Relaxed surfaces of KBa2Mg2Mn3As5 (P4/nmm)

Miller indices refer to the conventional cell with roughly a = 4.2 Å, c = 34.8 Å. A slab's termination, or an adsorbate's site, needn't be the most stable one. Unless it was free, the lattice is the bulk crystal's, which may come from another functional.

A (001) slab (10 As, 4 Ba, 2 K, 4 Mg and 6 Mn atoms), relaxed in r2SCAN+rVV10:
26
Lattice="4.258 0 0 0 4.258 0 0 0 48.1952" pbc="T T F"
K 3.194 3.194 7.893
As 1.065 1.065 9.236
Mg 3.194 1.065 10.811
Mg 1.065 3.194 10.811
As 3.194 3.194 12.399
Ba 1.065 1.065 14.283
As 3.194 3.194 16.136
Mn 3.194 1.065 17.562
Mn 1.065 3.194 17.562
As 1.065 1.065 18.987
Ba 3.194 3.194 20.831
As 1.065 1.065 22.674
Mn 3.194 1.065 24.098
Mn 1.065 3.194 24.098
As 3.194 3.194 25.521
Ba 1.065 1.065 27.364
As 3.194 3.194 29.208
Mn 3.194 1.065 30.633
Mn 1.065 3.194 30.633
As 1.065 1.065 32.059
Ba 3.194 3.194 33.912
As 1.065 1.065 35.796
Mg 3.194 1.065 37.384
Mg 1.065 3.194 37.384
As 3.194 3.194 38.959
K 1.065 1.065 40.302

A (113) slab (40 As, 16 Ba, 8 K, 16 Mg and 24 Mn atoms), relaxed in r2SCAN+rVV10 with the first 42 atoms held:
104
Lattice="6.0218 0 0 3.0109 35.7741 0 0 0 27.5373" pbc="T T F"
Ba 6.022 0.501 11.68
As 6.022 12.485 11.696
As 3.011 24.647 11.758
Mg 4.516 19.113 11.87
Mg 7.527 19.113 11.87
K 3.011 13.772 12.032
As 3.011 2.286 12.146
Mn 4.516 32.733 12.312
Mn 7.527 32.733 12.312
As 6.022 27.407 12.478
K 6.022 15.92 12.592
Mg 1.505 10.579 12.754
Mg 4.516 10.579 12.754
As 6.022 5.046 12.866
As 3.011 17.208 12.928
Ba 3.011 29.191 12.944
Ba 3.011 6.837 13.334
As 6.022 30.975 13.409
Mn 4.516 25.647 13.574
Mn 7.527 25.647 13.574
As 6.022 20.267 13.727
As 6.022 8.665 13.811
Mn 1.505 3.285 13.963
Mn 4.516 3.285 13.963
As 3.011 33.731 14.128
Ba 3.011 22.095 14.203
As 3.011 11.724 14.609
Ba 6.022 35.515 14.594
As 6.022 23.886 14.671
Mg 4.516 18.353 14.783
Mg 7.527 18.353 14.783
K 6.022 13.012 14.945
As 6.022 1.525 15.059
Mn 4.516 31.973 15.225
Mn 7.527 31.973 15.225
As 3.011 26.646 15.391
K 3.011 15.16 15.506
Mg 1.505 9.819 15.668
Mg 4.516 9.819 15.668
As 3.011 4.286 15.78
As 6.022 16.447 15.842
Ba 6.022 28.431 15.857
K 6.021 14.358 7.655
As 6.022 22.662 8.103
Ba 3.011 24.547 8.137
Mn 4.328 4.594 8.292
Mn 1.365 4.925 8.374
As 3.008 35.171 8.449
As 3.01 13.446 8.591
Ba 2.993 1.029 8.753
As 6.022 25.19 8.901
Mg 4.613 20.662 9.1
Mg 7.431 20.661 9.1
As 5.995 3.013 9.293
K 3.01 16.812 9.377
As 3.012 27.921 9.589
Mn 4.379 33.507 9.572
Mn 7.663 33.506 9.572
As 6.022 18.477 9.664
Mg 1.611 11.7 9.803
Mg 4.409 11.703 9.804
Ba 6.022 29.646 10.01
As 2.978 5.845 10.08
Ba 5.982 7.559 10.509
As 3.01 31.635 10.543
Mn 4.538 26.33 10.713
Mn 7.506 26.331 10.713
As 3.01 9.625 10.753
As 3.011 21.129 11.008
Mn 1.507 4.001 11.094
Mn 4.514 4.053 11.11
As 6.021 34.467 11.199
Ba 6.022 23.05 11.477
Ba 6.022 5.882 16.06
As 3.01 30.239 16.338
Mn 4.514 24.879 16.428
Mn 7.529 24.931 16.443
As 3.011 7.803 16.529
Mn 1.484 2.601 16.824
Mn 4.538 2.602 16.824
As 3.01 19.307 16.784
Ba 5.982 21.373 17.028
As 6.021 33.071 16.994
As 2.978 23.087 17.457
Ba 3.011 35.06 17.527
Mg 1.611 17.232 17.734
Mg 4.409 17.229 17.733
As 3.012 1.011 17.948
As 6.022 10.455 17.873
Mn 4.652 31.2 17.965
Mn 7.39 31.199 17.966
K 3.01 12.12 18.16
As 5.995 25.919 18.244
Mg 1.409 8.271 18.437
Mg 4.613 8.27 18.437
As 6.022 3.742 18.636
Ba 2.993 27.903 18.784
As 3.01 15.486 18.946
As 6.019 29.535 19.089
Mn 7.387 24.007 19.164
Mn 4.328 24.338 19.245
Ba 3.011 4.385 19.401
As 6.022 6.27 19.434
K 6.021 14.574 19.883

A (103) slab (30 As, 12 Ba, 6 K, 12 Mg and 18 Mn atoms), relaxed in r2SCAN+rVV10 with the first 30 atoms held:
78
Lattice="4.258 0 0 0 36.8968 0 0 0 28.568" pbc="T T F"
As 3.194 4.892 12.048
As 3.194 17.421 12.133
As 1.065 12.105 12.44
As 1.065 24.634 12.525
Mg 1.065 18.9 12.679
As 3.194 31.507 12.792
Mn 3.194 25.972 13.019
As 1.065 1.479 13.058
As 3.194 8.401 13.343
Mn 1.065 32.843 13.285
Mn 3.194 2.817 13.552
K 1.065 15.436 13.67
Mg 1.065 9.889 13.892
Ba 3.194 22.16 13.882
Ba 1.065 29.04 14.151
Ba 3.194 35.908 14.417
Ba 1.065 5.892 14.686
Mg 3.194 18.163 14.676
K 3.194 12.616 14.898
Mn 1.065 25.235 15.016
As 1.065 19.651 15.225
Mn 3.194 32.106 15.283
Mn 1.065 2.08 15.549
As 3.194 26.573 15.51
As 1.065 33.441 15.776
Mg 3.194 9.152 15.889
As 3.194 3.418 16.043
As 3.194 15.947 16.128
As 1.065 10.631 16.435
As 1.065 23.159 16.52
Mg 3.194 12.265 7.844
As 1.065 13.546 8.326
As 1.065 25.811 8.672
As 3.194 32.689 8.948
As 1.065 2.675 9.222
Mn 3.194 26.954 9.193
As 3.194 9.821 9.344
K 1.065 16.723 9.31
Mn 1.065 33.833 9.469
Mn 3.194 3.823 9.75
Mg 1.065 11.33 9.761
Ba 3.194 23.603 10.044
Ba 1.065 30.48 10.286
Ba 3.194 0.464 10.55
Ba 1.065 7.631 10.717
Mg 3.194 19.689 10.746
K 3.194 14.041 10.829
As 1.065 21.05 10.958
Mn 1.065 26.687 11.028
Mn 3.194 33.564 11.305
As 3.194 28.035 11.495
Mn 1.065 3.558 11.578
Mg 3.194 10.677 11.84
As 1.065 34.912 11.769
Mg 1.065 17.375 16.728
As 3.194 30.037 16.799
Mn 3.194 24.493 16.99
As 1.065 0.017 17.072
Mn 1.065 31.385 17.264
Mn 3.194 1.365 17.54
As 3.194 7.002 17.611
K 1.065 14.013 17.739
Mg 1.065 8.362 17.822
Ba 3.194 20.42 17.852
Ba 1.065 27.587 18.018
Ba 3.194 34.469 18.281
Ba 1.065 4.448 18.524
Mg 3.194 16.721 18.807
Mn 1.065 24.229 18.818
Mn 3.194 31.117 19.099
As 1.065 18.228 19.226
K 3.194 11.329 19.256
As 3.194 25.376 19.346
Mn 1.065 1.098 19.374
As 1.065 32.26 19.621
As 3.194 2.241 19.896
As 3.194 14.504 20.242
Mg 1.065 15.788 20.724

A (113) slab (40 As, 16 Ba, 8 K, 16 Mg and 24 Mn atoms, net moment 1.5 μB), relaxed in r2SCAN+rVV10 with the first 43 atoms held:
104
Lattice="6.0218 0 0 3.0109 35.7741 0 0 0 28.9382" pbc="T T F"
As 3.011 7.904 12.146
As 3.011 19.507 12.062
Mn 1.505 2.525 12.298
Mn 4.516 2.525 12.298
Ba 6.022 21.335 12.539
As 6.022 32.971 12.464
As 6.022 10.964 12.945
Ba 3.011 34.755 12.929
As 3.011 23.126 13.006
Mg 1.505 17.592 13.118
Mg 4.516 17.592 13.118
K 3.011 12.252 13.281
As 3.011 0.765 13.395
Mn 4.516 31.213 13.561
Mn 7.527 31.213 13.561
As 6.022 25.886 13.727
K 6.022 14.4 13.841
Mg 1.505 9.059 14.003
Mg 4.516 9.059 14.003
As 6.022 3.525 14.115
As 3.011 15.687 14.177
Ba 3.011 27.671 14.192
Ba 3.011 5.317 14.583
As 6.022 29.455 14.658
Mn 4.516 24.126 14.823
Mn 7.527 24.126 14.823
As 6.022 18.747 14.975
As 6.022 7.144 15.059
Mn 1.505 1.765 15.212
Mn 4.516 1.765 15.212
As 3.011 32.21 15.377
Ba 3.011 20.574 15.452
Ba 6.022 33.994 15.842
As 3.011 10.204 15.858
As 6.022 22.366 15.92
Mg 1.505 16.832 16.032
Mg 4.516 16.832 16.032
K 6.022 11.492 16.194
As 0 0.005 16.308
Mn 4.516 30.453 16.474
Mn 7.527 30.453 16.474
As 3.011 25.126 16.64
K 3.011 13.639 16.754
As 6.013 27.632 8.16
Ba 3.023 29.418 8.46
As 5.949 31.106 8.995
K 6.021 12.765 9.124
As 6.022 20.476 9.193
Mn 4.645 25.909 9.226
Mn 7.368 25.924 9.232
Ba 3.01 22.073 9.656
As 3.088 33.777 9.715
As 3.01 11.712 9.848
Ba 6.025 35.525 10.029
As 6.017 23.979 10.113
Mg 4.633 18.621 10.206
Mg 7.41 18.62 10.206
As 6.133 1.464 10.632
K 3.011 15.029 10.749
Mn 4.509 32.046 10.677
Mn 7.572 32.046 10.704
As 3.005 26.693 10.919
Mg 1.614 10.01 11.101
Mg 4.407 10.012 11.101
As 6.022 16.551 11.109
As 2.922 4.22 11.36
Ba 6.023 28.608 11.374
Ba 6 5.771 11.639
As 3.023 30.255 11.782
Mn 4.514 24.893 11.94
Mn 7.527 24.888 11.94
As 3.006 2.826 17.018
Mg 1.493 8.335 16.994
Mg 4.526 8.333 16.993
Ba 6.045 26.901 16.998
As 6.022 14.926 17.121
Ba 6.022 4.577 17.465
As 3.022 28.662 17.524
Mn 4.39 23.261 17.585
Mn 7.654 23.26 17.584
Mn 4.514 1.061 18.039
As 3.011 17.827 18.005
Mn 1.511 1.045 18.055
As 3.007 6.433 18.079
Ba 6.022 19.933 18.313
As 6.034 31.497 18.268
As 3.011 21.59 18.667
Ba 3.046 33.274 18.663
As 6.019 9.382 19
Mg 1.614 15.757 18.988
Mg 4.408 15.757 18.988
As 6.013 35.005 19.118
Mn 4.664 29.555 19.201
K 3.008 10.86 19.283
Mn 7.664 29.881 19.284
As 6.044 2.022 19.901
Mg 1.377 7.31 19.904
Mg 4.634 7.312 19.902
As 3.01 14.065 20.244
Ba 3.004 3.946 20.452
Mn 4.472 0.349 20.718
Mn 1.611 0.361 20.933
As 6.014 5.447 20.912
K 6.021 12.975 20.977

A (203) slab (50 As, 20 Ba, 10 K, 20 Mg and 30 Mn atoms), relaxed in r2SCAN+rVV10 with the first 56 atoms held:
130
Lattice="4.258 0 0 0 70.3986 0 0 0 28.3016" pbc="T T F"
As 1.065 21.564 12.027
As 3.194 10.158 12.087
Mn 1.065 33.461 12.057
Mn 3.194 68.66 12.057
As 1.065 70.06 12.315
Mg 1.065 11.718 12.375
Mg 3.194 46.917 12.375
Ba 3.194 58.621 12.37
As 1.065 25.242 12.706
Ba 3.194 36.674 12.65
As 1.065 48.467 12.661
K 3.194 14.577 12.903
As 1.065 3.289 12.985
Mn 3.194 26.645 12.964
Mn 1.065 61.844 12.964
Mn 3.194 4.691 13.244
Mn 1.065 39.891 13.244
As 3.194 63.247 13.223
K 1.065 51.959 13.305
As 3.194 18.068 13.547
As 3.194 41.293 13.502
Ba 1.065 29.861 13.558
Ba 1.065 7.915 13.838
Mg 1.065 19.618 13.833
Mg 3.194 54.817 13.833
As 3.194 66.874 13.892
As 1.065 56.377 14.121
Mn 3.194 33.075 14.151
As 3.194 44.971 14.181
Mn 1.065 68.274 14.151
As 1.065 34.475 14.409
Mg 3.194 11.332 14.469
Ba 3.194 23.035 14.463
Mg 1.065 46.531 14.469
Ba 3.194 1.089 14.744
As 1.065 12.882 14.755
As 1.065 60.055 14.799
K 3.194 49.39 14.996
Mn 1.065 26.259 15.058
As 1.065 38.102 15.078
Mn 3.194 61.458 15.058
Mn 1.065 4.305 15.337
As 3.194 27.661 15.317
Mn 3.194 39.504 15.337
K 1.065 16.373 15.399
As 3.194 5.708 15.596
As 3.194 52.881 15.641
Ba 1.065 64.674 15.652
Mg 3.194 19.232 15.927
Ba 1.065 42.728 15.932
Mg 1.065 54.431 15.927
As 3.194 31.288 15.986
As 1.065 20.792 16.214
Mn 1.065 32.688 16.244
Mn 3.194 67.888 16.244
As 3.194 9.386 16.275
As 3.194 10.582 7.962
Mg 1.065 11.929 8.047
K 3.194 15.516 8.389
As 1.065 25.693 8.699
As 1.065 3.807 9.015
Mn 3.194 26.912 8.991
As 3.194 18.859 9.247
Mn 3.194 5.018 9.334
Mg 1.065 20.15 9.494
Ba 1.065 8.725 9.756
Ba 1.065 30.712 9.771
As 3.194 67.402 9.887
Mg 3.194 12.073 10.141
As 1.065 35.024 10.111
As 3.194 45.529 10.135
Mn 3.194 33.9 10.24
Mn 1.065 68.598 10.221
As 1.065 13.648 10.259
Mg 1.065 46.865 10.311
Ba 3.194 23.784 10.483
Ba 3.194 1.811 10.676
K 3.194 50.313 10.651
As 1.065 60.614 10.768
Mn 1.065 26.993 10.857
As 3.194 28.416 11.042
As 1.065 38.78 11.017
K 1.065 17.114 11.14
Mn 3.194 61.836 11.12
Mn 1.065 5.079 11.183
As 3.194 6.495 11.406
Mn 3.194 39.933 11.387
As 3.194 53.669 11.418
Mg 3.194 19.977 11.643
Ba 1.065 65.395 11.613
Mg 1.065 54.958 11.66
As 3.194 31.961 11.884
Ba 1.065 43.556 11.865
Ba 3.194 57.793 16.436
As 1.065 69.388 16.418
Mg 3.194 46.39 16.641
Mg 1.065 10.973 16.659
Ba 3.194 35.953 16.689
As 1.065 24.455 16.895
As 1.065 47.679 16.884
Mn 1.065 61.415 16.915
Mn 3.194 25.87 17.119
K 3.194 13.836 17.162
Mn 1.065 39.513 17.182
As 1.065 2.533 17.26
As 3.194 62.568 17.285
Mn 3.194 3.957 17.445
As 3.194 40.734 17.534
Ba 1.065 29.139 17.626
K 1.065 51.035 17.651
Ba 1.065 7.166 17.818
As 3.194 17.302 18.043
Mg 3.194 54.484 17.99
Mn 3.194 32.751 18.08
Mn 1.065 67.448 18.062
Mg 1.065 18.877 18.16
As 1.065 55.82 18.167
As 3.194 66.324 18.191
As 1.065 33.946 18.415
Ba 3.194 0.237 18.53
Ba 3.194 22.225 18.546
Mg 3.194 10.801 18.807
Mn 1.065 25.931 18.968
As 1.065 12.091 19.055
Mn 1.065 4.038 19.311
As 3.194 27.143 19.286
As 3.194 5.258 19.602
K 1.065 15.434 19.913
Mg 3.194 19.02 20.255
As 1.065 20.368 20.34

A (101) slab (30 As, 12 Ba, 6 K, 12 Mg and 18 Mn atoms), relaxed in r2SCAN+rVV10 with the first 28 atoms held:
78
Lattice="4.258 0 0 0 34.8759 0 0 0 28.3102" pbc="T T F"
As 3.194 6.995 11.958
As 1.065 25.801 12.126
Mn 3.194 27.217 12.3
As 3.194 10.707 12.415
Mg 1.065 12.282 12.608
Ba 1.065 30.463 12.7
K 3.194 15.167 12.963
Mn 3.194 33.706 13.099
As 1.065 0.243 13.272
As 3.194 18.691 13.397
Mg 1.065 20.255 13.589
As 1.065 3.904 13.723
Mn 3.194 5.32 13.897
Ba 3.194 23.703 14.013
Ba 1.065 8.573 14.297
Mn 1.065 26.957 14.413
As 3.194 28.372 14.588
Mg 3.194 12.022 14.721
As 1.065 13.586 14.914
As 3.194 32.033 15.038
Mn 1.065 33.446 15.212
K 1.065 17.11 15.347
Ba 3.194 1.813 15.611
Mg 3.194 19.995 15.702
As 1.065 21.569 15.896
Mn 1.065 5.06 16.01
As 3.194 6.475 16.184
As 1.065 25.281 16.352
As 1.065 25.989 8.075
As 3.194 10.848 8.276
Mg 1.065 12.193 8.29
Mn 3.194 27.209 8.297
K 3.194 15.734 8.351
Ba 1.065 30.968 8.885
As 1.065 0.47 9.015
As 3.194 19.01 8.993
Mg 1.065 20.323 9.095
Mn 3.194 34.215 9.161
As 1.065 4.416 9.599
Mn 3.194 5.569 9.898
Ba 3.194 24.147 9.988
Ba 1.065 9.086 10.162
Mn 1.065 27.398 10.161
As 3.194 28.841 10.252
Mg 3.194 12.478 10.359
As 1.065 14.043 10.384
As 3.194 32.406 10.906
Mn 1.065 33.869 11.047
K 1.065 17.506 11.055
Ba 3.194 2.318 11.164
Mg 3.194 20.359 11.275
As 1.065 21.941 11.416
Mn 1.065 5.599 11.807
Mn 3.194 26.678 16.503
As 3.194 10.336 16.894
Mg 1.065 11.918 17.035
Ba 1.065 29.959 17.145
K 3.194 14.771 17.255
Mn 3.194 33.284 17.264
As 1.065 34.747 17.405
As 3.194 18.234 17.926
Mg 1.065 19.799 17.951
As 1.065 3.436 18.058
Mn 3.194 4.878 18.149
Ba 3.194 23.189 18.149
Ba 1.065 8.129 18.322
Mn 1.065 26.707 18.411
As 3.194 27.859 18.711
Mn 1.065 32.938 19.149
Mg 3.194 11.955 19.215
As 1.065 13.267 19.317
As 3.194 31.806 19.295
Ba 3.194 1.309 19.425
Mn 1.065 5.068 20.014
K 1.065 16.543 19.96
Mg 3.194 20.082 20.022
As 1.065 21.427 20.035
As 3.194 6.287 20.235
